Relaxed structures from a DFT study of TiF4 adsorbed on Si-terminated C54-TiSi2(111) precovered with 8.8 Si per nm²

They can include metastable forms and reference structures, such as a clean host or a free molecule. Learned potentials proposed many of the starting structures, and made any amorphous part.

A slab (F4Si60Ti25), relaxed in rev-vdW-DF2 with the first 30 atoms held:
89
Lattice="11.8869 0 0 -3.2621 11.4608 0 0 0 25" pbc="T T F"
Si 0.07 2.651 6
Si 6.014 2.651 6
Si 2.945 6.471 6
Si 8.889 6.471 6
Si -0.123 10.292 6
Si 5.82 10.292 6
Si 3.042 1.896 6.934
Si 8.986 1.896 6.934
Si -0.026 5.716 6.934
Si 5.917 5.716 6.934
Si 2.849 9.536 6.934
Si 8.792 9.536 6.934
Ti 5.072 0.384 7.256
Ti 11.016 0.384 7.256
Ti 2.004 4.204 7.256
Ti 7.947 4.204 7.256
Ti -1.065 8.024 7.256
Ti 4.879 8.024 7.256
Ti -0.968 3.448 8.19
Ti 4.975 3.448 8.19
Ti 1.907 7.269 8.19
Ti 7.85 7.269 8.19
Ti -1.162 11.089 8.19
Ti 4.782 11.089 8.19
Si 1.062 1.936 8.512
Si 7.005 1.936 8.512
Si 3.937 5.757 8.512
Si 9.88 5.757 8.512
Si 0.868 9.577 8.512
Si 6.812 9.577 8.512
Si 4.017 1.183 9.428
Si 9.959 1.183 9.427
Si 0.949 5.003 9.428
Si 6.891 5.004 9.428
Si -2.121 8.824 9.428
Si 3.822 8.825 9.428
Si 2.915 3.442 9.703
Si 8.857 3.441 9.701
Si -0.155 7.262 9.701
Si 5.79 7.261 9.702
Si 2.721 11.082 9.702
Si 8.665 11.082 9.701
Si -0.039 2.653 10.684
Si 5.903 2.654 10.685
Si 2.835 6.475 10.689
Si 8.778 6.475 10.685
Si -0.233 10.296 10.683
Si 5.711 10.295 10.683
Ti 2.024 1.161 10.99
Ti 7.967 1.159 10.989
Ti -1.048 4.977 10.985
Ti 4.898 4.979 10.991
Ti 1.83 8.802 10.991
Ti 7.775 8.801 10.993
Ti 4.932 0.384 11.933
Ti 10.875 0.382 11.93
Ti 1.863 4.206 11.935
Ti 7.808 4.206 11.932
Ti -1.208 8.027 11.931
Ti 4.742 8.027 11.93
Si 3.924 2.742 12.175
Si 9.868 2.739 12.17
Si 0.845 6.564 12.166
Si 6.8 6.562 12.177
Si -2.211 10.386 12.172
Si 3.732 10.384 12.173
Si 0.955 1.888 13.203
Si 6.899 1.889 13.201
Si 3.852 5.722 13.207
Si 9.781 5.718 13.203
Si 0.759 9.527 13.203
Si 6.704 9.531 13.203
Si -0.214 4.228 13.547
Si 2.866 0.421 13.569
Si 8.811 0.422 13.568
Si 5.745 4.238 13.572
Si 2.679 8.07 13.562
Si 8.62 8.064 13.579
Si 4.803 1.962 14.347
Si 10.745 1.962 14.346
Si 1.741 5.774 14.312
Si 7.682 5.782 14.345
Si -1.339 9.604 14.344
Si 4.607 9.604 14.346
F -0.661 6.87 16.261
F 0.725 4.384 17.149
Ti 0.563 6.138 17.321
F 2.091 7.024 17.384
F -0.116 6.343 18.933

A slab (F4Si60Ti25), relaxed in rev-vdW-DF2 with the first 30 atoms held:
89
Lattice="11.8869 0 0 -3.2621 11.4608 0 0 0 25" pbc="T T F"
Si 0.07 2.651 6
Si 6.014 2.651 6
Si 2.945 6.471 6
Si 8.889 6.471 6
Si -0.123 10.292 6
Si 5.82 10.292 6
Si 3.042 1.896 6.934
Si 8.986 1.896 6.934
Si -0.026 5.716 6.934
Si 5.917 5.716 6.934
Si 2.849 9.536 6.934
Si 8.792 9.536 6.934
Ti 5.072 0.384 7.256
Ti 11.016 0.384 7.256
Ti 2.004 4.204 7.256
Ti 7.947 4.204 7.256
Ti -1.065 8.024 7.256
Ti 4.879 8.024 7.256
Ti -0.968 3.448 8.19
Ti 4.975 3.448 8.19
Ti 1.907 7.269 8.19
Ti 7.85 7.269 8.19
Ti -1.162 11.089 8.19
Ti 4.782 11.089 8.19
Si 1.062 1.936 8.512
Si 7.005 1.936 8.512
Si 3.937 5.757 8.512
Si 9.88 5.757 8.512
Si 0.868 9.577 8.512
Si 6.812 9.577 8.512
Si 4.016 1.184 9.428
Si 9.959 1.184 9.428
Si 0.947 5.003 9.427
Si 6.891 5.003 9.428
Si -2.121 8.824 9.428
Si 3.824 8.824 9.428
Si 2.915 3.442 9.701
Si 8.858 3.442 9.702
Si -0.155 7.261 9.701
Si 5.79 7.262 9.703
Si 2.72 11.082 9.701
Si 8.665 11.082 9.702
Si -0.039 2.655 10.683
Si 5.904 2.656 10.683
Si 2.836 6.473 10.684
Si 8.778 6.475 10.685
Si -0.234 10.295 10.685
Si 5.71 10.296 10.689
Ti 2.025 1.16 10.993
Ti 7.968 1.161 10.991
Ti -1.045 4.98 10.989
Ti 4.899 4.981 10.99
Ti 1.827 8.797 10.985
Ti 7.773 8.8 10.991
Ti 4.93 0.387 11.931
Ti 10.879 0.387 11.93
Ti 1.863 4.203 11.93
Ti 7.806 4.204 11.933
Ti -1.204 8.026 11.932
Ti 4.738 8.026 11.935
Si 3.926 2.745 12.172
Si 9.869 2.744 12.173
Si 0.856 6.559 12.17
Si 6.799 6.562 12.175
Si -2.212 10.382 12.177
Si 3.72 10.385 12.166
Si 0.955 1.891 13.203
Si 6.895 1.886 13.203
Si 3.83 5.709 13.203
Si 9.774 5.709 13.201
Si 0.769 9.538 13.203
Si 6.726 9.542 13.207
Si 2.661 8.049 13.547
Si 2.87 0.424 13.579
Si 8.816 0.43 13.562
Si -0.201 4.243 13.568
Si 5.74 4.241 13.569
Si 8.619 8.058 13.572
Si 4.798 1.963 14.343
Si 10.744 1.964 14.346
Si 1.732 5.782 14.346
Si 7.677 5.782 14.347
Si -1.33 9.602 14.345
Si 4.616 9.594 14.313
F 2.192 10.687 16.253
F 3.575 8.204 17.149
Ti 3.407 9.957 17.325
F 4.933 10.845 17.398
F 2.715 10.159 18.931

A slab (F4Si60Ti25), relaxed in rev-vdW-DF2 with the first 30 atoms held:
89
Lattice="11.8869 0 0 -3.2621 11.4608 0 0 0 25" pbc="T T F"
Si 0.07 2.651 6
Si 6.014 2.651 6
Si 2.945 6.471 6
Si 8.889 6.471 6
Si -0.123 10.292 6
Si 5.82 10.292 6
Si 3.042 1.896 6.934
Si 8.986 1.896 6.934
Si -0.026 5.716 6.934
Si 5.917 5.716 6.934
Si 2.849 9.536 6.934
Si 8.792 9.536 6.934
Ti 5.072 0.384 7.256
Ti 11.016 0.384 7.256
Ti 2.004 4.204 7.256
Ti 7.947 4.204 7.256
Ti -1.065 8.024 7.256
Ti 4.879 8.024 7.256
Ti -0.968 3.448 8.19
Ti 4.975 3.448 8.19
Ti 1.907 7.269 8.19
Ti 7.85 7.269 8.19
Ti -1.162 11.089 8.19
Ti 4.782 11.089 8.19
Si 1.062 1.936 8.512
Si 7.005 1.936 8.512
Si 3.937 5.757 8.512
Si 9.88 5.757 8.512
Si 0.868 9.577 8.512
Si 6.812 9.577 8.512
Si 4.017 1.183 9.428
Si 9.959 1.183 9.427
Si 0.949 5.003 9.428
Si 6.891 5.004 9.428
Si -2.121 8.824 9.428
Si 3.822 8.825 9.428
Si 2.915 3.442 9.703
Si 8.857 3.441 9.701
Si -0.155 7.262 9.701
Si 5.79 7.261 9.702
Si 2.721 11.082 9.702
Si 8.665 11.082 9.701
Si -0.039 2.653 10.684
Si 5.903 2.654 10.684
Si 2.835 6.476 10.689
Si 8.778 6.475 10.685
Si -0.233 10.296 10.683
Si 5.711 10.295 10.683
Ti 2.024 1.161 10.99
Ti 7.967 1.159 10.989
Ti -1.048 4.977 10.985
Ti 4.898 4.979 10.992
Ti 1.83 8.802 10.991
Ti 7.775 8.801 10.993
Ti 4.932 0.384 11.933
Ti 10.875 0.382 11.93
Ti 1.863 4.206 11.936
Ti 7.808 4.206 11.932
Ti -1.208 8.027 11.931
Ti 4.742 8.027 11.93
Si 3.924 2.742 12.175
Si 9.868 2.739 12.17
Si 0.845 6.564 12.166
Si 6.8 6.562 12.176
Si -2.211 10.386 12.172
Si 3.732 10.384 12.173
Si 0.955 1.889 13.203
Si 6.899 1.89 13.201
Si 3.851 5.722 13.207
Si 9.781 5.718 13.203
Si 0.759 9.527 13.203
Si 6.705 9.531 13.203
Si -0.214 4.229 13.548
Si 2.865 0.421 13.569
Si 8.811 0.423 13.568
Si 5.744 4.238 13.572
Si 2.679 8.07 13.562
Si 8.62 8.064 13.579
Si 4.802 1.962 14.346
Si 10.745 1.962 14.346
Si 1.741 5.774 14.313
Si 7.682 5.782 14.345
Si -1.339 9.604 14.343
Si 4.607 9.604 14.346
F -0.682 6.871 16.255
F 0.724 4.409 17.171
Ti 0.544 6.162 17.329
F 2.063 7.063 17.383
F -0.142 6.376 18.936

A slab (F4Si60Ti25), relaxed in rev-vdW-DF2 with the first 30 atoms held:
89
Lattice="11.8869 0 0 -3.2621 11.4608 0 0 0 25" pbc="T T F"
Si 0.07 2.651 6
Si 6.014 2.651 6
Si 2.945 6.471 6
Si 8.889 6.471 6
Si -0.123 10.292 6
Si 5.82 10.292 6
Si 3.042 1.896 6.934
Si 8.986 1.896 6.934
Si -0.026 5.716 6.934
Si 5.917 5.716 6.934
Si 2.849 9.536 6.934
Si 8.792 9.536 6.934
Ti 5.072 0.384 7.256
Ti 11.016 0.384 7.256
Ti 2.004 4.204 7.256
Ti 7.947 4.204 7.256
Ti -1.065 8.024 7.256
Ti 4.879 8.024 7.256
Ti -0.968 3.448 8.19
Ti 4.975 3.448 8.19
Ti 1.907 7.269 8.19
Ti 7.85 7.269 8.19
Ti -1.162 11.089 8.19
Ti 4.782 11.089 8.19
Si 1.062 1.936 8.512
Si 7.005 1.936 8.512
Si 3.937 5.757 8.512
Si 9.88 5.757 8.512
Si 0.868 9.577 8.512
Si 6.812 9.577 8.512
Si 4.016 1.183 9.427
Si 9.96 1.183 9.428
Si 0.948 5.004 9.428
Si 6.892 5.003 9.428
Si -2.121 8.825 9.428
Si 3.822 8.824 9.428
Si 2.914 3.441 9.701
Si 8.859 3.442 9.703
Si -0.153 7.261 9.702
Si 5.788 7.262 9.701
Si 2.721 11.082 9.702
Si 8.664 11.082 9.702
Si -0.04 2.654 10.685
Si 5.905 2.653 10.684
Si 2.834 6.475 10.685
Si 8.778 6.475 10.689
Si -0.233 10.295 10.683
Si 5.711 10.296 10.682
Ti 2.023 1.159 10.989
Ti 7.968 1.161 10.99
Ti -1.045 4.979 10.992
Ti 4.896 4.977 10.985
Ti 1.831 8.801 10.993
Ti 7.774 8.802 10.991
Ti 4.931 0.382 11.931
Ti 10.875 0.384 11.933
Ti 1.865 4.206 11.932
Ti 7.806 4.206 11.936
Ti -1.202 8.027 11.93
Ti 4.736 8.028 11.931
Si 3.924 2.739 12.17
Si 9.868 2.742 12.175
Si 0.856 6.562 12.177
Si 6.788 6.564 12.165
Si -2.211 10.384 12.173
Si 3.733 10.386 12.172
Si 0.956 1.89 13.201
Si 6.899 1.888 13.203
Si 3.837 5.718 13.203
Si 9.796 5.722 13.207
Si 0.761 9.531 13.203
Si 6.702 9.527 13.203
Si 5.729 4.228 13.548
Si 2.867 0.422 13.569
Si 8.809 0.421 13.57
Si -0.199 4.238 13.572
Si 2.676 8.065 13.58
Si 8.621 8.071 13.562
Si 4.801 1.962 14.345
Si 10.746 1.961 14.346
Si 1.738 5.782 14.345
Si 7.684 5.772 14.312
Si -1.337 9.604 14.347
Si 4.604 9.603 14.344
F 5.289 6.882 16.257
F 6.716 4.435 17.186
Ti 6.536 6.19 17.319
F 8.052 7.099 17.347
F 5.871 6.422 18.933

A slab (F4Si60Ti25), relaxed in rev-vdW-DF2 with the first 30 atoms held:
89
Lattice="11.8869 0 0 -3.2621 11.4608 0 0 0 25" pbc="T T F"
Si 0.07 2.651 6
Si 6.014 2.651 6
Si 2.945 6.471 6
Si 8.889 6.471 6
Si -0.123 10.292 6
Si 5.82 10.292 6
Si 3.042 1.896 6.934
Si 8.986 1.896 6.934
Si -0.026 5.716 6.934
Si 5.917 5.716 6.934
Si 2.849 9.536 6.934
Si 8.792 9.536 6.934
Ti 5.072 0.384 7.256
Ti 11.016 0.384 7.256
Ti 2.004 4.204 7.256
Ti 7.947 4.204 7.256
Ti -1.065 8.024 7.256
Ti 4.879 8.024 7.256
Ti -0.968 3.448 8.19
Ti 4.975 3.448 8.19
Ti 1.907 7.269 8.19
Ti 7.85 7.269 8.19
Ti -1.162 11.089 8.19
Ti 4.782 11.089 8.19
Si 1.062 1.936 8.512
Si 7.005 1.936 8.512
Si 3.937 5.757 8.512
Si 9.88 5.757 8.512
Si 0.868 9.577 8.512
Si 6.812 9.577 8.512
Si 4.016 1.183 9.427
Si 9.96 1.183 9.428
Si 0.948 5.004 9.428
Si 6.892 5.003 9.428
Si -2.121 8.825 9.428
Si 3.822 8.824 9.428
Si 2.914 3.441 9.701
Si 8.859 3.442 9.703
Si -0.153 7.261 9.702
Si 5.789 7.262 9.701
Si 2.721 11.082 9.701
Si 8.664 11.082 9.702
Si -0.04 2.655 10.684
Si 5.904 2.653 10.684
Si 2.834 6.475 10.685
Si 8.778 6.475 10.689
Si -0.233 10.295 10.683
Si 5.71 10.296 10.683
Ti 2.023 1.16 10.989
Ti 7.968 1.161 10.99
Ti -1.045 4.979 10.991
Ti 4.896 4.977 10.985
Ti 1.831 8.801 10.993
Ti 7.774 8.802 10.991
Ti 4.931 0.382 11.93
Ti 10.875 0.384 11.933
Ti 1.865 4.206 11.932
Ti 7.806 4.206 11.935
Ti -1.202 8.027 11.93
Ti 4.736 8.027 11.931
Si 3.924 2.739 12.17
Si 9.868 2.742 12.175
Si 0.856 6.562 12.177
Si 6.788 6.564 12.166
Si -2.212 10.384 12.173
Si 3.732 10.386 12.172
Si 0.956 1.889 13.201
Si 6.898 1.888 13.203
Si 3.837 5.718 13.203
Si 9.795 5.721 13.207
Si 0.761 9.531 13.203
Si 6.702 9.527 13.203
Si 5.729 4.228 13.547
Si 2.867 0.423 13.568
Si 8.809 0.421 13.569
Si -0.199 4.238 13.572
Si 2.676 8.064 13.579
Si 8.622 8.07 13.562
Si 4.801 1.962 14.346
Si 10.746 1.962 14.347
Si 1.739 5.782 14.345
Si 7.684 5.774 14.313
Si -1.337 9.604 14.346
Si 4.604 9.604 14.344
F 5.266 6.869 16.26
F 6.632 4.37 17.139
Ti 6.477 6.123 17.326
F 8.009 7.001 17.404
F 5.786 6.32 18.933
